Relaxed structures from a DFT study of the midpoint of the slip by 1/6[11-2] on (111) in a random fcc Ag0.5Pd0.5 alloy

They can include metastable forms and reference structures, such as a clean host or a free molecule. Learned potentials proposed many of the starting structures, and made any amorphous part.

The alloy (36 Ag and 36 Pd atoms), relaxed in r2SCAN with the slip held at 50% of its length:
72
Lattice="8.4886 -4.9009 0 0 9.8018 0 0.7074 0.4084 13.9305" pbc="T T T"
Ag 1.433 5.708 1.147
Pd 4.254 5.692 1.149
Pd 5.641 -1.624 1.186
Ag 8.478 -1.642 1.168
Ag 1.406 0.838 1.173
Pd 4.244 0.816 1.198
Pd 7.074 0.823 1.153
Pd 2.836 3.264 1.167
Ag 5.672 3.275 1.17
Ag 8.489 3.274 1.16
Pd 7.055 5.718 1.165
Ag 2.845 8.175 1.185
Ag 5.655 6.523 3.443
Pd 8.493 -3.315 3.479
Pd 4.228 -0.789 3.483
Ag 7.069 -0.821 3.467
Pd 2.827 1.613 3.469
Ag 5.654 1.665 3.47
Ag 8.483 1.652 3.5
Ag 1.418 4.03 3.497
Pd 4.226 4.081 3.455
Pd 7.088 4.106 3.489
Ag 2.826 6.54 3.488
Pd 1.418 8.992 3.514
Ag 7.128 -2.469 5.778
Pd 2.807 -0.029 5.765
Ag 5.664 0.009 5.776
Pd 8.5 0.024 5.804
Pd 1.426 2.413 5.775
Ag 4.219 2.45 5.783
Pd 7.075 2.469 5.794
Ag 2.797 4.896 5.82
Ag 5.664 4.888 5.788
Pd 8.494 4.881 5.769
Pd 1.389 7.358 5.82
Ag 4.223 7.36 5.794
Ag 5.657 -1.666 8.103
Ag 8.531 -1.625 8.082
Ag 1.418 0.798 8.077
Ag 4.219 0.825 8.092
Ag 7.095 0.849 8.086
Pd 2.832 3.276 8.109
Pd 5.646 3.298 8.104
Ag 8.483 3.284 8.111
Pd 1.44 5.733 8.133
Pd 4.228 5.707 8.104
Pd 7.057 5.7 8.095
Pd 2.823 8.14 8.095
Ag 8.502 -3.289 10.414
Ag 4.197 -0.823 10.406
Ag 7.11 -0.796 10.425
Pd 2.801 1.652 10.401
Ag 5.679 1.658 10.412
Pd 8.523 1.654 10.406
Pd 1.434 4.101 10.391
Ag 4.223 4.082 10.415
Pd 7.092 4.078 10.419
Pd 2.81 6.539 10.409
Ag 5.648 6.495 10.415
Pd 1.418 8.978 10.438
Pd 7.804 2.877 12.744
Ag 4.944 -2.072 12.803
Ag 7.794 -2.071 12.814
Pd 0.694 0.394 12.795
Ag 3.495 0.431 12.781
Ag 6.368 0.425 12.838
Pd 2.13 2.887 12.757
Ag 4.952 2.88 12.813
Ag 0.725 5.328 12.753
Pd 3.549 5.315 12.794
Pd 6.389 5.29 12.787
Pd 2.125 7.762 12.759

The alloy (36 Ag and 36 Pd atoms), relaxed in r2SCAN with the slip held at 50% of its length:
72
Lattice="8.4883 -4.9007 0 0 9.8015 0 -0.7074 0.4084 13.9322" pbc="T T T"
Pd 4.939 -1.256 1.323
Pd 2.129 -1.214 1.27
Ag 7.776 -1.214 1.286
Ag 0.709 1.22 1.303
Ag 3.54 1.197 1.289
Ag 6.373 1.235 1.293
Pd 2.133 3.688 1.319
Ag 4.942 3.687 1.309
Pd 7.772 3.689 1.333
Pd 3.544 6.131 1.302
Pd 6.337 6.126 1.336
Ag 0.723 6.152 1.28
Ag 7.782 -2.89 3.608
Pd 0.724 -0.417 3.579
Pd 3.532 -0.424 3.608
Ag 6.333 -0.406 3.613
Pd 2.129 2.028 3.61
Pd 7.767 2.086 3.624
Ag 0.708 4.508 3.621
Ag 3.534 4.498 3.625
Pd 6.382 4.487 3.62
Pd 4.949 6.929 3.603
Ag 2.131 6.97 3.612
Ag 4.943 2.043 3.657
Ag 6.336 -2.05 5.915
Pd 3.558 -2.04 5.908
Ag 2.157 0.394 5.906
Pd 4.951 0.429 5.935
Ag 7.767 0.444 5.935
Ag 0.737 2.846 5.93
Pd 3.543 2.888 5.936
Pd 6.339 2.88 5.947
Pd 2.127 5.314 5.943
Pd 4.936 5.304 5.89
Ag 7.782 5.268 5.917
Ag 0.721 7.747 5.943
Ag 4.929 -1.18 8.229
Ag 7.788 -1.207 8.249
Pd 0.704 1.178 8.234
Ag 3.53 1.237 8.244
Pd 6.382 1.275 8.227
Pd 7.799 3.644 8.245
Pd 4.971 3.681 8.199
Ag 3.523 6.131 8.202
Ag 6.373 6.092 8.217
Ag 2.117 3.667 8.256
Pd 0.702 6.127 8.27
Pd 2.115 8.565 8.25
Ag 7.822 -2.862 10.54
Pd 0.741 -0.419 10.508
Pd 7.801 2.033 10.524
Ag 6.397 4.451 10.536
Pd 2.114 6.933 10.53
Ag 4.927 6.95 10.542
Pd 3.501 -0.416 10.563
Ag 6.359 -0.379 10.559
Pd 2.107 2.024 10.553
Ag 4.944 2.032 10.552
Pd 0.721 4.526 10.571
Ag 3.512 4.48 10.564
Pd 2.122 0.421 12.821
Pd 7.772 0.423 12.827
Ag 0.704 7.756 12.815
Ag 6.354 -2.033 12.88
Pd 4.924 0.411 12.883
Pd 3.55 2.842 12.855
Pd 6.37 2.827 12.863
Ag 0.745 2.894 12.86
Pd 2.11 5.317 12.892
Ag 4.956 5.281 12.881
Ag 7.801 5.274 12.868
Ag 3.507 7.775 12.875

The alloy (36 Ag and 36 Pd atoms), relaxed in r2SCAN with the slip held at 50% of its length:
72
Lattice="8.4883 -4.9007 0 0 9.8015 0 0 -0.8168 13.93" pbc="T T T"
Pd 7.053 -4.07 1.233
Pd 5.623 -1.659 1.237
Pd 2.824 -1.62 1.247
Ag 1.423 0.803 1.219
Ag 4.234 0.803 1.21
Ag 7.074 0.802 1.209
Ag 0.004 3.272 1.21
Pd 2.856 3.291 1.204
Ag 5.674 3.287 1.238
Ag 1.43 5.729 1.22
Pd 4.245 5.742 1.224
Pd 8.475 3.257 1.266
Ag 8.485 -4.12 3.578
Pd 4.239 -1.647 3.595
Ag 7.052 -1.631 3.585
Pd 2.841 0.785 3.611
Ag 5.656 0.815 3.63
Pd 8.476 0.871 3.608
Ag 1.425 3.281 3.595
Ag 4.24 3.263 3.61
Pd 7.079 3.27 3.625
Ag 2.836 5.742 3.608
Pd 5.648 5.706 3.584
Pd 1.425 8.178 3.568
Ag 7.043 -3.275 5.893
Ag 2.864 -0.834 5.904
Pd 5.662 -0.799 5.914
Ag 8.478 -0.783 5.915
Ag 1.444 1.62 5.914
Pd 4.253 1.659 5.924
Pd 7.047 1.655 5.932
Pd 2.832 4.086 5.93
Pd 5.639 4.082 5.88
Ag 1.426 6.525 5.933
Pd 4.265 6.538 5.896
Ag 0.002 8.95 5.911
Ag 5.638 -2.406 8.211
Pd 1.413 -0.048 8.231
Ag 4.24 0.011 8.229
Pd 7.093 0.051 8.206
Ag 2.825 2.439 8.238
Ag 0.007 2.467 8.23
Pd 5.68 2.456 8.187
Ag 4.227 4.907 8.19
Ag 7.078 4.87 8.205
Pd 0.016 7.323 8.234
Pd 2.821 7.338 8.241
Pd 1.409 4.902 8.258
Pd 4.206 -1.642 10.544
Ag 7.07 -1.603 10.537
Ag 0.038 0.813 10.528
Pd 2.818 0.796 10.543
Ag 5.654 0.806 10.533
Ag 7.104 3.229 10.527
Pd 1.429 3.299 10.55
Ag 4.223 3.251 10.54
Pd 0.023 5.712 10.514
Pd 2.816 5.711 10.525
Ag 5.633 5.728 10.529
Pd 1.445 8.155 10.509
Pd 2.834 -0.813 12.812
Pd 5.646 -0.817 12.846
Pd 4.256 1.612 12.842
Pd 7.07 1.595 12.844
Ag 1.459 1.661 12.832
Pd 0.003 4.102 12.806
Ag 1.398 6.538 12.834
Ag 7.065 -3.243 12.866
Pd 2.837 4.083 12.852
Ag 5.647 4.06 12.859
Ag 4.212 6.55 12.858
Ag 0 8.961 12.865

The alloy (36 Ag and 36 Pd atoms), relaxed in r2SCAN with the slip held at 50% of its length:
72
Lattice="8.4883 -4.9007 0 0 9.8015 0 0.7074 0.4084 13.9328" pbc="T T T"
Pd 5.629 -1.662 1.224
Ag 8.489 -1.633 1.195
Ag 1.42 0.807 1.192
Ag 4.239 0.802 1.193
Ag 7.083 0.811 1.191
Pd 2.859 3.286 1.209
Ag 5.676 3.277 1.225
Pd 8.477 3.278 1.236
Ag 1.43 5.738 1.193
Pd 4.244 5.734 1.216
Pd 7.04 5.721 1.228
Pd 2.819 8.182 1.198
Ag 8.477 -3.299 3.503
Pd 4.22 -0.827 3.496
Ag 7.022 -0.809 3.525
Pd 2.815 1.617 3.496
Pd 8.476 1.662 3.532
Ag 1.418 4.091 3.515
Ag 4.267 4.093 3.546
Pd 7.121 4.087 3.539
Pd 5.668 6.537 3.517
Ag 2.847 6.556 3.527
Pd 1.425 8.965 3.481
Ag 5.644 1.639 3.574
Pd 6.319 5.293 5.848
Ag 7.747 -2.055 5.886
Pd 4.953 -2.044 5.854
Ag 0.702 0.37 5.877
Ag 3.587 0.403 5.879
Pd 6.399 0.434 5.927
Ag 2.16 2.841 5.892
Pd 4.976 2.893 5.936
Pd 7.746 2.871 5.905
Ag 0.705 5.341 5.91
Pd 3.532 5.317 5.918
Ag 2.128 7.759 5.916
Ag 7.783 -3.711 8.182
Pd 3.529 -1.235 8.222
Ag 6.34 -1.187 8.196
Pd 2.118 1.176 8.209
Ag 4.947 1.235 8.224
Pd 7.803 1.277 8.209
Ag 0.715 3.691 8.219
Ag 3.53 3.666 8.229
Pd 6.393 3.684 8.184
Pd 2.117 6.13 8.248
Ag 4.935 6.134 8.174
Pd 0.722 8.548 8.216
Ag 6.341 -2.851 10.515
Pd 2.151 -0.42 10.49
Pd 4.915 -0.419 10.532
Ag 7.777 -0.381 10.526
Ag 0.746 2.039 10.512
Pd 3.525 2.022 10.529
Ag 6.36 2.032 10.528
Pd 2.135 4.525 10.538
Ag 4.93 4.477 10.531
Ag 7.812 4.455 10.513
Pd 0.73 6.938 10.502
Pd 3.524 6.938 10.509
Ag 4.923 -2.031 12.845
Ag 0.705 0.391 12.847
Pd 3.542 0.415 12.791
Pd 6.354 0.406 12.837
Pd 4.962 2.838 12.837
Pd 7.781 2.821 12.835
Ag 2.168 2.891 12.823
Pd 0.708 5.326 12.794
Pd 3.543 5.305 12.844
Ag 2.104 7.765 12.812
Ag 7.771 -2.021 12.857
Ag 6.354 5.283 12.852

The alloy (36 Ag and 36 Pd atoms), relaxed in r2SCAN with the slip held at 50% of its length:
72
Lattice="8.4883 -4.9007 0 0 9.8015 0 -0.7074 0.4084 13.9345" pbc="T T T"
Pd 5.63 -1.658 1.216
Pd 2.819 -1.616 1.197
Ag 1.421 0.803 1.186
Ag 4.239 0.8 1.181
Ag 7.087 0.814 1.171
Ag 0.003 3.264 1.184
Pd 2.852 3.28 1.192
Ag 5.674 3.278 1.19
Ag 1.429 5.736 1.187
Pd 4.241 5.736 1.187
Pd 7.045 5.722 1.217
Pd -0.011 8.183 1.234
Pd 4.237 -0.824 3.499
Ag 7.043 -0.812 3.501
Ag 0.003 1.596 3.5
Pd 2.833 1.618 3.493
Ag 5.655 1.635 3.535
Ag 1.417 4.095 3.514
Ag 4.245 4.087 3.488
Pd 7.09 4.082 3.513
Pd 5.662 6.525 3.475
Pd -0.015 6.576 3.525
Ag 2.833 6.561 3.51
Pd 1.422 8.977 3.49
Pd 4.285 -2.458 5.768
Ag 7.055 -2.448 5.802
Ag 2.858 -0.028 5.806
Pd 5.65 0.027 5.825
Ag 1.439 2.436 5.829
Pd 4.241 2.46 5.807
Pd 7.026 2.491 5.844
Pd 2.869 4.88 5.819
Pd 5.641 4.901 5.754
Ag -0.015 4.955 5.84
Ag -0.011 9.771 5.843
Ag 1.428 7.336 5.865
Pd 4.98 3.677 8.123
Ag 4.926 -1.196 8.165
Ag 7.783 -1.213 8.207
Pd 0.707 1.19 8.217
Ag 3.537 1.237 8.195
Pd 6.399 1.254 8.167
Pd 7.813 3.639 8.216
Ag 2.114 3.676 8.21
Ag 3.506 6.148 8.152
Ag 6.375 6.078 8.154
Pd 2.099 8.585 8.244
Pd 0.693 6.136 8.262
Ag 7.814 -2.862 10.506
Pd 0.734 -0.415 10.5
Pd 3.506 -0.417 10.524
Ag 6.361 -0.381 10.511
Pd 2.113 2.023 10.515
Ag 4.949 2.033 10.495
Pd 7.798 2.035 10.5
Pd 0.722 4.52 10.533
Ag 3.52 4.476 10.505
Ag 6.393 4.454 10.488
Pd 2.111 6.938 10.516
Ag 4.927 6.951 10.492
Ag 3.509 -2.026 12.835
Ag 6.354 -2.02 12.847
Pd 2.131 0.417 12.785
Pd 4.942 0.41 12.822
Pd 7.782 0.422 12.785
Pd 3.55 2.838 12.816
Pd 6.363 2.821 12.813
Ag 0.753 2.885 12.812
Pd 2.127 5.302 12.83
Ag 4.94 5.286 12.828
Ag 7.776 5.288 12.838
Ag 0.688 7.765 12.813

The alloy (36 Ag and 36 Pd atoms), relaxed in r2SCAN with the slip held at 50% of its length:
72
Lattice="8.4883 -4.9007 0 0 9.8015 0 0 -0.8168 13.9326" pbc="T T T"
Pd 7.044 -4.082 1.21
Pd 5.627 -1.663 1.208
Pd 2.82 -1.617 1.176
Ag 1.422 0.807 1.17
Ag 4.237 0.797 1.176
Ag 7.085 0.813 1.159
Ag 0.005 3.267 1.168
Pd 2.854 3.283 1.181
Ag 5.674 3.275 1.184
Pd 8.478 3.285 1.215
Ag 1.431 5.74 1.167
Pd 4.242 5.734 1.178
Pd 5.659 -3.281 3.477
Pd 1.427 -0.821 3.464
Pd 4.238 -0.829 3.493
Ag 7.042 -0.817 3.486
Ag 0.001 1.601 3.484
Pd 2.835 1.624 3.483
Ag 5.652 1.632 3.528
Pd 8.471 1.673 3.497
Ag 1.419 4.097 3.497
Ag 4.245 4.091 3.491
Pd 7.087 4.079 3.504
Ag 2.838 6.562 3.493
Ag 7.044 -2.459 5.796
Pd 4.266 -2.447 5.784
Ag 0.001 -0.039 5.798
Ag 2.864 -0.011 5.783
Pd 5.658 0.016 5.81
Ag 8.474 0.032 5.812
Ag 1.443 2.438 5.81
Pd 4.251 2.483 5.803
Pd 7.044 2.465 5.826
Pd 2.838 4.908 5.814
Pd 5.642 4.897 5.768
Ag 1.429 7.338 5.817
Ag 7.083 -4.128 8.097
Pd 2.821 -1.637 8.126
Ag 5.635 -1.599 8.118
Pd 1.42 0.772 8.115
Ag 4.24 0.838 8.111
Pd 7.087 0.855 8.11
Ag 0.006 3.281 8.146
Ag 2.826 3.273 8.125
Pd 5.675 3.273 8.078
Pd 1.409 5.722 8.145
Ag 4.227 5.733 8.084
Pd 0.015 8.125 8.114
Pd 4.213 -1.639 10.503
Ag 7.068 -1.613 10.523
Ag 0.032 0.819 10.483
Pd 2.825 0.795 10.489
Ag 5.657 0.8 10.503
Ag 4.224 3.248 10.501
Ag 7.098 3.233 10.467
Pd 1.426 3.286 10.52
Pd 0.024 5.722 10.461
Pd 2.815 5.714 10.486
Ag 5.629 5.719 10.484
Pd 1.447 8.17 10.457
Ag 7.061 -3.25 12.84
Pd 2.838 -0.807 12.767
Pd 5.646 -0.82 12.82
Pd 4.255 1.61 12.812
Pd 7.074 1.596 12.801
Ag 1.462 1.66 12.795
Pd 0.004 4.103 12.769
Pd 2.833 4.081 12.814
Ag 5.648 4.057 12.82
Ag 8.485 4.066 12.818
Ag 1.395 6.546 12.784
Ag 4.215 6.548 12.817

The alloy (36 Ag and 36 Pd atoms), relaxed in r2SCAN with the slip held at 50% of its length:
72
Lattice="8.4883 -4.9007 0 0 9.8015 0 0.7074 0.4084 13.9315" pbc="T T T"
Ag 8.493 -1.634 1.146
Ag 1.421 0.807 1.145
Ag 1.429 5.739 1.146
Pd 5.632 -1.664 1.203
Ag 4.237 0.795 1.172
Ag 7.093 0.815 1.157
Pd 2.847 3.283 1.171
Ag 5.673 3.276 1.179
Pd 8.477 3.287 1.195
Pd 4.241 5.734 1.168
Pd 7.045 5.72 1.192
Pd 2.818 8.185 1.166
Pd 1.426 8.981 3.445
Ag 8.49 -3.3 3.462
Pd 4.24 -0.83 3.484
Ag 7.044 -0.817 3.476
Pd 2.834 1.624 3.469
Ag 5.653 1.633 3.522
Pd 8.474 1.676 3.483
Ag 1.415 4.1 3.482
Ag 4.242 4.089 3.481
Pd 7.088 4.079 3.487
Pd 5.658 6.517 3.467
Ag 2.838 6.561 3.482
Ag 7.044 -2.461 5.777
Ag 2.864 -0.012 5.77
Pd 5.662 0.019 5.804
Ag 8.475 0.038 5.801
Ag 1.444 2.438 5.787
Pd 4.251 2.478 5.796
Pd 7.047 2.47 5.811
Pd 2.835 4.906 5.807
Pd 5.641 4.893 5.758
Ag 8.487 4.862 5.781
Ag 1.426 7.341 5.803
Pd 4.266 7.351 5.776
Ag 5.641 -1.591 8.096
Ag 8.495 -1.613 8.106
Pd 1.409 0.772 8.091
Ag 4.243 0.83 8.106
Pd 7.091 0.867 8.104
Pd 8.499 3.234 8.105
Ag 2.83 3.257 8.111
Pd 5.679 3.269 8.069
Pd 1.411 5.724 8.133
Ag 4.229 5.722 8.072
Ag 7.075 5.683 8.084
Pd 2.82 8.157 8.104
Ag 8.528 -3.258 10.398
Pd 4.189 -0.838 10.41
Ag 7.08 -0.776 10.433
Pd 2.806 1.603 10.405
Ag 5.648 1.617 10.443
Pd 8.524 1.64 10.406
Pd 1.439 4.11 10.41
Ag 4.241 4.063 10.434
Ag 7.106 4.052 10.412
Pd 2.817 6.524 10.402
Ag 5.627 6.546 10.421
Pd 1.429 8.971 10.354
Pd 3.564 0.422 12.746
Pd 0.698 5.318 12.73
Ag 4.925 -2.016 12.814
Ag 7.77 -2.03 12.816
Ag 0.7 0.379 12.783
Pd 6.378 0.419 12.831
Pd 4.964 2.845 12.821
Pd 7.776 2.816 12.787
Ag 2.165 2.878 12.76
Pd 3.53 5.306 12.794
Ag 6.343 5.284 12.808
Ag 2.103 7.768 12.758
